Relaxed crystal structures

ZrNCl (Pmmn), relaxed in rev-vdW-DF2:
{"group": "Pmmn", "origin": 2, "cell": {"a": 3.535, "b": 4.133, "c": 8.131}, "sites": [["Zr", "2a", 0.25, 0.25, 0.1101], ["N", "2b", 0.25, 0.75, 0.0396], ["Cl", "2b", 0.25, 0.75, 0.6532]]}

SnI2 (Pmmn), relaxed in rev-vdW-DF2:
{"group": "Pmmn", "origin": 2, "cell": {"a": 4.418, "b": 6.379, "c": 8.827}, "sites": [["Sn", "2a", 0.25, 0.25, 0.1581], ["I", "2b", 0.25, 0.75, 0.1333], ["I", "2b", 0.25, 0.75, 0.6058]]}

GeICl (Pmmn), relaxed in rev-vdW-DF2:
{"group": "Pmmn", "origin": 2, "cell": {"a": 3.976, "b": 6.019, "c": 7.805}, "sites": [["Ge", "2a", 0.25, 0.25, 0.1703], ["I", "2b", 0.25, 0.75, 0.1435], ["Cl", "2b", 0.25, 0.75, 0.625]]}

GeIBr (Pmmn), relaxed in rev-vdW-DF2:
{"group": "Pmmn", "origin": 2, "cell": {"a": 4.048, "b": 6.017, "c": 8.101}, "sites": [["Ge", "2a", 0.25, 0.25, 0.1645], ["I", "2b", 0.25, 0.75, 0.1363], ["Br", "2b", 0.25, 0.75, 0.618]]}
